Relaxed structures from a DFT study of these cases:
- tricarbonyl(trimethylenemethane)ruthenium adsorbed on a full inhibitor layer of butylamine (bound by BuNH2 → C4H10N* + ½ H2; 2.5 per nm²) on bare Ru(0001)
- the reaction Ru(tmm)(CO)3 → C7H5O3Ru* + H* (by C-H scission; Ru(tmm)(CO)3 = tricarbonyl(trimethylenemethane)ruthenium) at a full inhibitor layer of butylamine (bound by BuNH2 → C4H10N* + ½ H2; 2.5 per nm²) on bare Ru(0001)
- the reaction Ru(tmm)(CO)3 → Ru(tmm)(CO)2* + CO* (Ru(tmm)(CO)3 = tricarbonyl(trimethylenemethane)ruthenium) at a full inhibitor layer of butylamine (bound by BuNH2 → C4H10N* + ½ H2; 2.5 per nm²) on bare Ru(0001)
- the reaction Ru(tmm)(CO)3 → Ru(tmm)(CO)3* (between the inhibitors; Ru(tmm)(CO)3 = tricarbonyl(trimethylenemethane)ruthenium) at a full inhibitor layer of butylamine (bound by BuNH2 → C4H10N* + ½ H2; 2.5 per nm²) on bare Ru(0001)
- tricarbonyl(trimethylenemethane)ruthenium adsorbed on a full inhibitor layer of butylamine (bound by BuNH2 → C4H10N* + ½ H2; 2.5 per nm²), less one molecule per cell, on bare Ru(0001)
- the reaction Ru(tmm)(CO)3 → Ru(tmm)(CO)2* + CO* (Ru(tmm)(CO)3 = tricarbonyl(trimethylenemethane)ruthenium) at a full inhibitor layer of butylamine (bound by BuNH2 → C4H10N* + ½ H2; 2.5 per nm²), less one molecule per cell, on bare Ru(0001)

They can include metastable forms and reference structures, such as a clean host or a free molecule. Learned potentials proposed many of the starting structures, and made any amorphous part.

A slab (C23H46N4O3Ru101), relaxed in r2SCAN+rVV10 with the first 50 atoms held:
177
Lattice="13.485 0 0 -6.7425 11.6784 0 0 0 27.5" pbc="T T F"
Ru 0 1.557 6
Ru 2.697 1.557 6
Ru 5.394 1.557 6
Ru 8.091 1.557 6
Ru 10.788 1.557 6
Ru -1.349 3.893 6
Ru 1.348 3.893 6
Ru 4.045 3.893 6
Ru 6.742 3.893 6
Ru 9.439 3.893 6
Ru -2.697 6.229 6
Ru 0 6.229 6
Ru 2.697 6.229 6
Ru 5.394 6.229 6
Ru 8.091 6.229 6
Ru -4.046 8.564 6
Ru -1.349 8.564 6
Ru 1.348 8.564 6
Ru 4.045 8.564 6
Ru 6.742 8.564 6
Ru -5.394 10.9 6
Ru -2.697 10.9 6
Ru 0 10.9 6
Ru 2.697 10.9 6
Ru 5.394 10.9 6
Ru 1.348 0.779 8.126
Ru 4.045 0.779 8.126
Ru 6.742 0.779 8.126
Ru 9.439 0.779 8.126
Ru 12.136 0.779 8.126
Ru 0 3.114 8.126
Ru 2.697 3.114 8.126
Ru 5.394 3.114 8.126
Ru 8.091 3.114 8.126
Ru 10.788 3.114 8.126
Ru -1.349 5.45 8.126
Ru 1.348 5.45 8.126
Ru 4.045 5.45 8.126
Ru 6.742 5.45 8.126
Ru 9.439 5.45 8.126
Ru -2.697 7.786 8.126
Ru 0 7.786 8.126
Ru 2.697 7.786 8.126
Ru 5.394 7.786 8.126
Ru 8.091 7.786 8.126
Ru -4.046 10.121 8.126
Ru -1.349 10.121 8.126
Ru 1.348 10.121 8.126
Ru 4.045 10.121 8.126
Ru 6.742 10.121 8.126
Ru 10.788 1.554 10.241
Ru -1.345 3.892 10.236
Ru 6.746 3.9 10.235
Ru 5.392 6.231 10.243
Ru 8.086 6.221 10.25
Ru -4.048 8.562 10.25
Ru 1.358 8.56 10.235
Ru 4.044 8.563 10.247
Ru -2.696 10.902 10.234
Ru 2.696 10.903 10.241
Ru 5.396 10.913 10.249
Ru -0.005 1.553 10.255
Ru 2.701 1.555 10.262
Ru 5.394 1.551 10.258
Ru 8.092 1.561 10.266
Ru 1.343 3.884 10.252
Ru 4.042 3.898 10.253
Ru 9.433 3.897 10.258
Ru -2.692 6.225 10.256
Ru 0.003 6.224 10.253
Ru 2.697 6.236 10.255
Ru -1.353 8.572 10.25
Ru 6.744 8.561 10.262
Ru -5.395 10.904 10.252
Ru -0.013 10.9 10.258
Ru 4.042 0.801 12.295
Ru 6.751 0.77 12.348
Ru 9.451 0.777 12.289
Ru -0.018 3.135 12.292
Ru 2.725 3.108 12.288
Ru 5.358 3.127 12.286
Ru 8.1 3.106 12.288
Ru 10.803 3.115 12.288
Ru -1.338 5.449 12.29
Ru 1.355 5.439 12.349
Ru 4.061 5.421 12.288
Ru 9.461 5.464 12.344
Ru -2.673 7.79 12.283
Ru -0.022 7.78 12.269
Ru 5.4 7.8 12.288
Ru 8.082 7.808 12.294
Ru -4.046 10.098 12.294
Ru 1.376 10.121 12.271
Ru 4.043 10.117 12.287
Ru 6.745 10.085 12.283
Ru 1.351 0.784 12.351
Ru 12.117 0.779 12.368
Ru 6.747 5.439 12.383
Ru 2.7 7.799 12.375
Ru -1.358 10.114 12.376
N 6.765 0.629 14.524
C 12.224 0.601 14.526
N 1.187 0.794 14.537
C 6.954 5.394 14.545
N 1.417 5.557 14.528
N 9.394 5.661 14.518
C 2.461 7.782 14.538
C -1.079 10.106 14.531
H 10.759 2.975 14.611
H 7.803 3.386 14.613
H 8.05 7.264 14.624
H 5.286 8.006 14.663
H 1.425 8.14 14.673
H -0.052 9.713 14.657
H -3.91 9.917 14.652
H 5.681 11.205 14.687
H 7.664 0.212 14.764
H 10.088 0.51 14.793
H -0.098 2.415 14.79
H 0.507 5.919 14.806
H -3.296 6.234 14.789
H 3.39 9.704 14.839
H -5.449 11.508 14.848
H 4.738 0.351 14.854
H 1.992 1.311 14.884
H 6.764 1.572 14.901
H 6.064 3.486 14.881
H 1.463 4.597 14.858
H 9.548 4.739 14.919
H 3.444 5.876 14.885
H 6.04 5.867 14.919
H -2.057 8.22 14.879
C 8.124 6.234 15.015
C -0.067 1.351 15.076
C 7.015 3.983 15.13
C 2.492 6.38 15.111
C -1.069 11.508 15.103
C 10.958 0.935 15.321
C 3.352 8.73 15.349
C -1.992 9.204 15.369
C 10.72 2.417 15.565
C 4.768 8.242 15.608
C -3.393 9.744 15.612
H 3.469 3.584 15.788
H 9.738 2.588 16.014
H 3.95 1.842 16.071
H 8.166 6.324 16.114
H 5.367 9.006 16.111
H -0.049 1.314 16.18
H 11.475 2.857 16.221
H 2.378 6.401 16.213
H 4.787 7.34 16.226
H -4.006 9.04 16.18
H -3.377 10.688 16.163
H -0.973 11.495 16.207
H 10.992 0.425 16.299
H 2.876 8.926 16.326
H -1.521 9.024 16.351
C 3.706 2.804 16.504
C 7.26 3.902 16.64
H 8.265 4.23 16.915
H 7.14 2.88 17.012
O 0.021 4.302 17.176
H 6.55 4.535 17.178
C 0.878 3.671 17.602
H 3.579 5.197 17.669
C 4.306 3.158 17.752
O -5.41 11.511 17.936
C 1.683 0.915 18.06
H 4.725 1.096 18.278
Ru 2.358 2.69 18.309
C 3.835 4.377 18.329
C 4.481 2.076 18.67
H 4.169 4.649 19.323
H 4.834 2.291 19.671
C 1.846 2.836 20.145
O 1.573 2.944 21.251

A slab (C23H46N4O3Ru101), relaxed in r2SCAN+rVV10 with the first 50 atoms held:
177
Lattice="13.485 0 0 -6.7425 11.6784 0 0 0 27.5" pbc="T T F"
Ru 0 1.557 6
Ru 2.697 1.557 6
Ru 5.394 1.557 6
Ru 8.091 1.557 6
Ru 10.788 1.557 6
Ru -1.349 3.893 6
Ru 1.348 3.893 6
Ru 4.045 3.893 6
Ru 6.742 3.893 6
Ru 9.439 3.893 6
Ru -2.697 6.229 6
Ru 0 6.229 6
Ru 2.697 6.229 6
Ru 5.394 6.229 6
Ru 8.091 6.229 6
Ru -4.046 8.564 6
Ru -1.349 8.564 6
Ru 1.348 8.564 6
Ru 4.045 8.564 6
Ru 6.742 8.564 6
Ru -5.394 10.9 6
Ru -2.697 10.9 6
Ru 0 10.9 6
Ru 2.697 10.9 6
Ru 5.394 10.9 6
Ru 1.348 0.779 8.126
Ru 4.045 0.779 8.126
Ru 6.742 0.779 8.126
Ru 9.439 0.779 8.126
Ru 12.136 0.779 8.126
Ru 0 3.114 8.126
Ru 2.697 3.114 8.126
Ru 5.394 3.114 8.126
Ru 8.091 3.114 8.126
Ru 10.788 3.114 8.126
Ru -1.349 5.45 8.126
Ru 1.348 5.45 8.126
Ru 4.045 5.45 8.126
Ru 6.742 5.45 8.126
Ru 9.439 5.45 8.126
Ru -2.697 7.786 8.126
Ru 0 7.786 8.126
Ru 2.697 7.786 8.126
Ru 5.394 7.786 8.126
Ru 8.091 7.786 8.126
Ru -4.046 10.121 8.126
Ru -1.349 10.121 8.126
Ru 1.348 10.121 8.126
Ru 4.045 10.121 8.126
Ru 6.742 10.121 8.126
Ru 10.788 1.552 10.242
Ru -1.345 3.891 10.238
Ru 1.345 3.882 10.25
Ru 6.748 3.902 10.23
Ru 2.69 6.239 10.249
Ru 5.398 6.229 10.248
Ru -4.047 8.565 10.249
Ru 1.351 8.558 10.241
Ru 4.039 8.564 10.249
Ru -5.394 10.9 10.249
Ru -2.7 10.902 10.22
Ru -0.006 1.555 10.256
Ru 2.703 1.556 10.254
Ru 5.391 1.552 10.259
Ru 8.092 1.556 10.26
Ru 4.044 3.895 10.251
Ru 9.437 3.896 10.253
Ru -2.69 6.223 10.255
Ru 0.001 6.221 10.257
Ru 8.089 6.22 10.25
Ru -1.359 8.574 10.255
Ru 6.746 8.558 10.266
Ru -0.014 10.901 10.257
Ru 2.695 10.897 10.257
Ru 5.395 10.915 10.254
Ru 1.364 0.779 12.338
Ru 4.044 0.782 12.292
Ru 6.741 0.805 12.343
Ru 9.458 0.796 12.289
Ru -0.018 3.133 12.295
Ru 2.73 3.092 12.281
Ru 5.374 3.121 12.285
Ru 8.113 3.102 12.278
Ru 10.8 3.102 12.292
Ru -1.337 5.432 12.297
Ru 1.365 5.428 12.35
Ru 4.053 5.424 12.276
Ru 9.458 5.452 12.348
Ru -0.036 7.75 12.274
Ru -2.695 7.799 12.285
Ru 5.408 7.8 12.283
Ru 8.099 7.813 12.297
Ru -4.022 10.1 12.29
Ru 1.333 10.126 12.315
Ru 4.05 10.118 12.289
Ru 6.755 10.088 12.283
Ru 12.134 0.776 12.388
Ru 6.75 5.444 12.383
Ru 2.727 7.782 12.357
Ru -1.31 10.102 12.377
H 0.813 9.982 14.231
C -0.337 9.984 14.314
C 12.323 0.475 14.541
N 1.282 0.721 14.519
N 6.808 0.725 14.526
N 1.634 5.539 14.508
N 9.339 5.535 14.522
C 2.895 7.646 14.512
C 6.858 5.48 14.559
H 3.725 5.625 14.565
H -0.378 7.828 14.587
H 5.038 8.034 14.605
H 5.806 11.074 14.639
H 7.803 0.703 14.74
H 5.78 3.635 14.737
H 8.124 7.221 14.71
H 4.016 9.455 14.726
H 10.197 0.3 14.838
H 2.088 1.244 14.85
H 10.841 2.802 14.773
H 1.591 4.576 14.829
H -3.315 6.021 14.848
H -2.751 8.562 14.8
H -5.308 11.421 14.761
H 6.44 1.599 14.889
H -0.03 2.285 14.928
H 9.415 4.578 14.858
H 0.822 6.024 14.882
H 6.017 6.114 14.865
H 1.993 8.133 14.911
H 7.51 3.456 14.974
C 2.868 6.203 14.971
C 0.031 1.205 15.129
C 8.113 6.174 15.052
C 4.097 8.407 15.059
C -0.614 11.246 15.127
H -1.685 11.464 15.135
C 6.655 4.113 15.213
C -0.622 8.741 15.166
C 11.059 0.73 15.373
C 10.788 2.193 15.69
C -2.059 8.621 15.653
H 0.054 8.734 16.039
H 9.798 2.332 16.136
O -1.309 5.296 16.116
H 2.935 6.106 16.068
H 0.081 1.071 16.228
H 8.172 6.202 16.155
H -2.36 9.489 16.245
H -0.281 11.121 16.175
H 11.127 0.179 16.326
H -2.19 7.732 16.275
H 11.526 2.592 16.389
O 2.714 2.94 16.593
C 4.271 8.4 16.581
C 6.42 4.14 16.727
C -0.591 4.89 16.912
H 5.065 9.088 16.882
H 5.555 4.767 16.962
H 4.54 7.408 16.953
H 6.22 3.138 17.118
H 3.347 8.712 17.078
C 1.902 3.447 17.224
H 7.279 4.539 17.271
H 1.13 7.119 18.156
Ru 0.583 4.313 18.303
H 2.716 6.224 18.394
C 1.651 6.271 18.585
C -0.382 2.727 18.773
O -0.956 1.79 19.092
H -0.852 6.479 19.49
C 1.141 5.671 19.778
C -0.284 5.645 19.884
H 2.868 4.38 20.015
C 1.802 4.468 20.179
H -0.737 5.106 20.707
H 1.398 3.903 21.01

A slab (C16H40N4Ru100), relaxed in r2SCAN+rVV10 with the first 50 atoms held:
160
Lattice="13.485 0 0 -6.7425 11.6784 0 0 0 25" pbc="T T F"
Ru 0 1.557 6
Ru 2.697 1.557 6
Ru 5.394 1.557 6
Ru 8.091 1.557 6
Ru 10.788 1.557 6
Ru -1.349 3.893 6
Ru 1.348 3.893 6
Ru 4.045 3.893 6
Ru 6.742 3.893 6
Ru 9.439 3.893 6
Ru -2.697 6.229 6
Ru 0 6.229 6
Ru 2.697 6.229 6
Ru 5.394 6.229 6
Ru 8.091 6.229 6
Ru -4.046 8.564 6
Ru -1.349 8.564 6
Ru 1.348 8.564 6
Ru 4.045 8.564 6
Ru 6.742 8.564 6
Ru -5.394 10.9 6
Ru -2.697 10.9 6
Ru 0 10.9 6
Ru 2.697 10.9 6
Ru 5.394 10.9 6
Ru 1.348 0.779 8.126
Ru 4.045 0.779 8.126
Ru 6.742 0.779 8.126
Ru 9.439 0.779 8.126
Ru 12.136 0.779 8.126
Ru 0 3.114 8.126
Ru 2.697 3.114 8.126
Ru 5.394 3.114 8.126
Ru 8.091 3.114 8.126
Ru 10.788 3.114 8.126
Ru -1.349 5.45 8.126
Ru 1.348 5.45 8.126
Ru 4.045 5.45 8.126
Ru 6.742 5.45 8.126
Ru 9.439 5.45 8.126
Ru -2.697 7.786 8.126
Ru 0 7.786 8.126
Ru 2.697 7.786 8.126
Ru 5.394 7.786 8.126
Ru 8.091 7.786 8.126
Ru -4.046 10.121 8.126
Ru -1.349 10.121 8.126
Ru 1.348 10.121 8.126
Ru 4.045 10.121 8.126
Ru 6.742 10.121 8.126
Ru 10.788 1.551 10.243
Ru -1.346 3.892 10.238
Ru 6.748 3.903 10.231
Ru 2.69 6.239 10.25
Ru 5.397 6.23 10.248
Ru -4.048 8.565 10.249
Ru 1.352 8.557 10.24
Ru 4.038 8.564 10.249
Ru -5.393 10.9 10.249
Ru -2.7 10.901 10.22
Ru -0.007 1.555 10.255
Ru 2.702 1.556 10.255
Ru 5.391 1.551 10.258
Ru 8.092 1.556 10.262
Ru 1.345 3.882 10.251
Ru 4.044 3.895 10.251
Ru 9.436 3.895 10.254
Ru -2.689 6.223 10.253
Ru 0.001 6.219 10.258
Ru 8.089 6.22 10.251
Ru -1.359 8.575 10.254
Ru 6.746 8.557 10.265
Ru -0.014 10.901 10.255
Ru 2.697 10.898 10.257
Ru 5.395 10.914 10.253
Ru 1.362 0.777 12.336
Ru 4.043 0.781 12.292
Ru 6.737 0.804 12.343
Ru 9.458 0.795 12.29
Ru -0.017 3.134 12.294
Ru 2.731 3.092 12.282
Ru 5.369 3.122 12.284
Ru 8.108 3.102 12.28
Ru 10.8 3.104 12.291
Ru -1.336 5.434 12.296
Ru 4.055 5.42 12.277
Ru 9.464 5.455 12.344
Ru -0.034 7.749 12.273
Ru -2.694 7.799 12.283
Ru 5.408 7.799 12.285
Ru 8.099 7.813 12.297
Ru -4.022 10.1 12.291
Ru 1.333 10.128 12.313
Ru 4.051 10.118 12.29
Ru 6.757 10.088 12.281
Ru 12.131 0.778 12.387
Ru 1.366 5.427 12.355
Ru 6.751 5.444 12.385
Ru 2.727 7.779 12.356
Ru -1.308 10.101 12.374
H 0.83 9.995 14.217
C -0.322 9.976 14.302
C 12.302 0.528 14.547
N 1.267 0.718 14.516
N 6.792 0.719 14.527
N 1.622 5.535 14.525
N 9.376 5.58 14.521
C 2.893 7.654 14.509
H -0.318 7.82 14.549
C 6.913 5.438 14.56
H 3.707 5.637 14.628
H 5.045 7.994 14.574
H 7.785 0.716 14.748
H 10.82 2.879 14.689
H 7.646 3.402 14.738
H 8.11 7.235 14.674
H 4.055 9.442 14.69
H 5.753 11.125 14.668
H 2.087 1.222 14.841
H 5.901 3.578 14.806
H -3.29 6.103 14.816
H -2.708 8.52 14.799
H -5.347 11.416 14.763
H 10.176 0.401 14.856
H 6.404 1.584 14.888
H -0.009 2.316 14.901
H 1.598 4.572 14.85
H 9.483 4.635 14.882
H 0.796 5.997 14.897
H 6.038 5.996 14.914
H 2.007 8.17 14.902
C 2.842 6.221 15.001
C 8.135 6.195 15.04
C 4.117 8.395 15.035
C 0.027 1.239 15.121
C -0.576 8.721 15.142
C -0.612 11.227 15.126
H -1.686 11.429 15.138
C 6.84 4.034 15.163
C 11.047 0.837 15.372
C 10.794 2.315 15.636
C -2.004 8.559 15.643
H 0.108 8.713 16.007
H 9.814 2.474 16.1
H 2.88 6.157 16.102
H 8.19 6.252 16.141
H 0.076 1.124 16.22
H -2.107 7.647 16.238
H -0.273 11.103 16.171
H 11.11 0.319 16.344
H 11.552 2.751 16.292
H -2.308 9.398 16.274
C 4.313 8.404 16.553
C 6.887 3.952 16.691
H 5.129 9.075 16.831
H 4.559 7.411 16.938
H 6.723 2.928 17.039
H 7.849 4.278 17.094
H 6.114 4.584 17.134
H 3.405 8.746 17.058

A slab (C23H46N4O3Ru101), relaxed in r2SCAN+rVV10 with the first 50 atoms held:
177
Lattice="13.485 0 0 -6.7425 11.6784 0 0 0 27.5" pbc="T T F"
Ru 0 1.557 6
Ru 2.697 1.557 6
Ru 5.394 1.557 6
Ru 8.091 1.557 6
Ru 10.788 1.557 6
Ru -1.349 3.893 6
Ru 1.348 3.893 6
Ru 4.045 3.893 6
Ru 6.742 3.893 6
Ru 9.439 3.893 6
Ru -2.697 6.229 6
Ru 0 6.229 6
Ru 2.697 6.229 6
Ru 5.394 6.229 6
Ru 8.091 6.229 6
Ru -4.046 8.564 6
Ru -1.349 8.564 6
Ru 1.348 8.564 6
Ru 4.045 8.564 6
Ru 6.742 8.564 6
Ru -5.394 10.9 6
Ru -2.697 10.9 6
Ru 0 10.9 6
Ru 2.697 10.9 6
Ru 5.394 10.9 6
Ru 1.348 0.779 8.126
Ru 4.045 0.779 8.126
Ru 6.742 0.779 8.126
Ru 9.439 0.779 8.126
Ru 12.136 0.779 8.126
Ru 0 3.114 8.126
Ru 2.697 3.114 8.126
Ru 5.394 3.114 8.126
Ru 8.091 3.114 8.126
Ru 10.788 3.114 8.126
Ru -1.349 5.45 8.126
Ru 1.348 5.45 8.126
Ru 4.045 5.45 8.126
Ru 6.742 5.45 8.126
Ru 9.439 5.45 8.126
Ru -2.697 7.786 8.126
Ru 0 7.786 8.126
Ru 2.697 7.786 8.126
Ru 5.394 7.786 8.126
Ru 8.091 7.786 8.126
Ru -4.046 10.121 8.126
Ru -1.349 10.121 8.126
Ru 1.348 10.121 8.126
Ru 4.045 10.121 8.126
Ru 6.742 10.121 8.126
Ru -0.002 1.564 10.246
Ru 8.091 1.559 10.236
Ru 10.786 1.559 10.236
Ru -1.342 3.884 10.214
Ru 6.738 3.9 10.228
Ru 9.436 3.901 10.239
Ru 5.4 6.22 10.244
Ru 4.04 8.565 10.248
Ru -5.4 10.915 10.217
Ru -0.016 10.9 10.248
Ru 2.71 10.901 10.212
Ru 5.394 10.912 10.24
Ru 5.375 1.541 10.259
Ru 2.706 1.555 10.256
Ru 1.349 3.893 10.252
Ru 4.044 3.895 10.257
Ru -2.697 6.241 10.254
Ru 0.018 6.239 10.261
Ru 2.69 6.243 10.257
Ru 8.08 6.219 10.255
Ru 1.355 8.545 10.259
Ru -4.042 8.552 10.251
Ru -1.349 8.565 10.302
Ru 6.749 8.56 10.25
Ru -2.695 10.923 10.267
Ru 8.129 3.12 12.249
Ru 1.3 0.767 12.311
Ru 6.768 0.826 12.282
Ru 9.448 0.813 12.252
Ru 12.111 0.801 12.324
Ru -0.007 3.113 12.274
Ru 2.709 3.111 12.284
Ru 5.394 3.136 12.284
Ru 10.768 3.099 12.26
Ru -1.335 5.374 12.298
Ru 4.069 5.436 12.283
Ru 9.424 5.439 12.321
Ru 5.398 7.8 12.271
Ru 8.06 7.775 12.281
Ru -4.099 10.137 12.297
Ru 4.062 10.117 12.266
Ru 6.715 10.097 12.253
Ru 1.414 10.154 12.294
Ru 4.057 0.855 12.448
Ru 1.422 5.422 12.357
Ru 6.74 5.46 12.413
Ru 2.761 7.778 12.37
Ru -2.694 7.799 12.483
Ru -0.018 7.803 12.471
Ru -1.354 10.123 12.451
C -1.245 6.779 13.904
C 0.087 9.626 13.92
C -3.071 9.286 13.975
N 1.011 0.489 14.417
N 6.903 1.077 14.397
H 5.652 2.729 14.386
O -1.254 5.63 14.441
H 8.407 7.48 14.385
O 1.089 10.179 14.439
C 12.003 0.562 14.473
N 1.645 5.503 14.527
N 9.345 5.597 14.476
C 2.705 7.692 14.533
O -4.068 9.854 14.473
H 6.526 10.492 14.543
H 7.738 1.633 14.58
C 6.927 5.871 14.555
H 1.65 7.95 14.634
H 4.438 11.522 14.609
C 4.46 0.929 14.672
H 2.464 2.854 14.739
H -0.251 3.109 14.659
H 3.72 5.752 14.702
H 6.167 6.626 14.74
Ru -1.392 8.573 14.744
H -4.939 11.587 14.674
H 7.053 0.162 14.826
H 9.159 4.66 14.824
H -3.23 5.877 14.833
H 5.514 8.446 14.817
H -2.024 11.558 14.822
H 1.129 1.395 14.852
C 5.709 1.744 14.896
H 10.802 2.307 14.853
H 1.673 4.552 14.878
H 0.778 5.908 14.873
C 8.257 6.498 14.886
H 3.357 9.696 14.911
C 6.52 11.532 14.919
C 2.802 6.272 15.038
C 11.643 1.782 15.332
H 7.253 3.841 15.251
H 5.603 4.396 15.303
C 3.445 8.715 15.392
C 6.628 4.711 15.499
C -0.725 2.776 15.603
C 2.965 2.732 15.716
H 3.764 3.477 15.744
C 4.896 8.444 15.725
C 3.52 1.322 15.817
H 2.724 0.598 15.97
H 5.846 2.001 15.963
H 8.347 6.738 15.957
H 6.59 11.453 16.021
H -1.097 3.678 16.09
H 2.81 6.232 16.144
H 0.046 2.346 16.249
H 5.025 7.483 16.226
H 11.263 1.433 16.307
H 2.899 8.817 16.345
H 5.295 9.217 16.388
H 2.261 2.968 16.519
C -2.496 7.748 16.533
C -0.103 7.993 16.514
C -1.517 9.939 16.545
H -2.404 6.672 16.643
H 0.024 6.92 16.618
H -3.486 8.177 16.635
H 0.785 8.607 16.597
H -0.656 10.592 16.641
H 4.105 1.259 16.749
H -2.495 10.392 16.652
C -1.366 8.557 16.844
C 6.769 5.01 16.996
H 7.809 5.144 17.3
H 6.225 5.917 17.273
H 6.363 4.185 17.588

A slab (C23H46N4O3Ru101), relaxed in r2SCAN+rVV10 with the first 50 atoms held:
177
Lattice="13.485 0 0 -6.7425 11.6784 0 0 0 27.5" pbc="T T F"
Ru 0 1.557 6
Ru 2.697 1.557 6
Ru 5.394 1.557 6
Ru 8.091 1.557 6
Ru 10.788 1.557 6
Ru -1.349 3.893 6
Ru 1.348 3.893 6
Ru 4.045 3.893 6
Ru 6.742 3.893 6
Ru 9.439 3.893 6
Ru -2.697 6.229 6
Ru 0 6.229 6
Ru 2.697 6.229 6
Ru 5.394 6.229 6
Ru 8.091 6.229 6
Ru -4.046 8.564 6
Ru -1.349 8.564 6
Ru 1.348 8.564 6
Ru 4.045 8.564 6
Ru 6.742 8.564 6
Ru -5.394 10.9 6
Ru -2.697 10.9 6
Ru 0 10.9 6
Ru 2.697 10.9 6
Ru 5.394 10.9 6
Ru 1.348 0.779 8.126
Ru 4.045 0.779 8.126
Ru 6.742 0.779 8.126
Ru 9.439 0.779 8.126
Ru 12.136 0.779 8.126
Ru 0 3.114 8.126
Ru 2.697 3.114 8.126
Ru 5.394 3.114 8.126
Ru 8.091 3.114 8.126
Ru 10.788 3.114 8.126
Ru -1.349 5.45 8.126
Ru 1.348 5.45 8.126
Ru 4.045 5.45 8.126
Ru 6.742 5.45 8.126
Ru 9.439 5.45 8.126
Ru -2.697 7.786 8.126
Ru 0 7.786 8.126
Ru 2.697 7.786 8.126
Ru 5.394 7.786 8.126
Ru 8.091 7.786 8.126
Ru -4.046 10.121 8.126
Ru -1.349 10.121 8.126
Ru 1.348 10.121 8.126
Ru 4.045 10.121 8.126
Ru 6.742 10.121 8.126
Ru -0.009 1.564 10.235
Ru 8.087 1.559 10.249
Ru 10.79 1.578 10.246
Ru -1.348 3.9 10.239
Ru 1.348 3.889 10.244
Ru 6.738 3.894 10.225
Ru 9.442 3.897 10.244
Ru -2.696 6.213 10.249
Ru 2.695 6.241 10.248
Ru 5.396 6.224 10.243
Ru 8.079 6.222 10.24
Ru -4.053 8.577 10.229
Ru 1.372 8.564 10.23
Ru 6.741 8.56 10.242
Ru -5.386 10.924 10.247
Ru 2.702 10.9 10.23
Ru 5.399 10.908 10.229
Ru 2.697 1.548 10.258
Ru 5.376 1.544 10.278
Ru 4.049 3.886 10.254
Ru 0.013 6.213 10.254
Ru -1.346 8.573 10.252
Ru 4.035 8.56 10.255
Ru -2.694 10.921 10.275
Ru -0.014 10.901 10.266
Ru 6.759 10.091 12.244
Ru 12.067 0.738 12.307
Ru 6.758 0.812 12.32
Ru 9.437 0.835 12.265
Ru 0.025 3.106 12.32
Ru 2.722 3.079 12.284
Ru 5.389 3.134 12.288
Ru 8.122 3.11 12.264
Ru 1.408 5.422 12.329
Ru 4.059 5.419 12.277
Ru 9.408 5.453 12.314
Ru -2.709 7.764 12.326
Ru -0.002 7.758 12.312
Ru 5.407 7.79 12.27
Ru 8.061 7.784 12.263
Ru -4.085 10.128 12.321
Ru 1.408 10.127 12.307
Ru 4.105 10.131 12.288
Ru 1.251 0.803 12.37
Ru 10.781 3.117 12.37
Ru 6.742 5.452 12.358
Ru -1.337 5.553 12.403
Ru 2.765 7.748 12.37
Ru -1.33 10.044 12.432
Ru 4.074 0.809 12.46
C -1.281 3.956 13.69
C 0.063 9.308 13.882
C -3.105 8.889 14.007
H 4.647 10.406 14.14
C 4.931 11.508 14.253
O 1.019 9.908 14.448
N 0.479 0.839 14.483
N 6.931 0.849 14.459
N 1.628 5.354 14.476
N 9.298 5.544 14.464
C 6.849 5.666 14.505
C 2.779 7.483 14.537
O -4.025 9.556 14.492
C 4.473 0.505 14.634
H 0.006 1.729 14.648
H 3.717 5.479 14.611
H 8.224 7.338 14.561
H 1.723 7.749 14.589
Ru -1.387 8.106 14.588
H 6.821 10.474 14.613
H 9.605 0.195 14.678
H 7.679 1.489 14.712
H 6.041 6.357 14.741
H -2.071 11.109 14.666
H 0.5 11.586 14.717
H 2.593 2.568 14.785
H 1.565 4.396 14.807
H 9.279 4.594 14.826
H 0.791 5.836 14.803
H -3.31 5.972 14.761
H 5.517 8.378 14.798
O -1.034 3.937 14.887
H 5.605 4.009 14.851
C 6.316 11.416 14.897
H 10.543 2.455 15.026
H 7.302 3.606 14.976
C 2.831 6.039 14.982
C 8.137 6.309 14.952
H 1.298 0.834 15.077
H 5.578 2.273 15.1
C 10.566 0.305 15.21
C 5.7 1.2 15.17
C 6.56 4.374 15.247
H 3.21 9.451 15.175
H 2.575 0.045 15.492
C 3.457 8.443 15.501
C 3.38 0.759 15.669
C 4.949 8.318 15.74
C 10.659 1.696 15.802
C 2.91 2.208 15.778
H 8.191 6.407 16.049
H 3.764 11.258 16.036
H 6.238 11.407 15.997
H 3.719 2.863 16.111
H 2.87 5.962 16.086
H 5.83 0.959 16.242
H 5.206 7.375 16.226
H 11.617 1.881 16.293
C -0.043 7.496 16.336
C -2.415 7.169 16.383
H 0.827 8.134 16.429
H 5.308 9.123 16.388
C -1.513 9.402 16.399
H 2.082 2.33 16.483
H -2.265 6.099 16.499
H 0.107 6.431 16.481
H -3.419 7.548 16.533
H 2.963 8.33 16.482
H -2.5 9.829 16.521
H -0.669 10.078 16.482
H 9.873 1.838 16.551
H 3.773 0.469 16.659
C -1.316 8.026 16.682
C 6.458 4.477 16.77
H 5.725 5.235 17.061
H 6.144 3.525 17.205
H 7.411 4.745 17.232
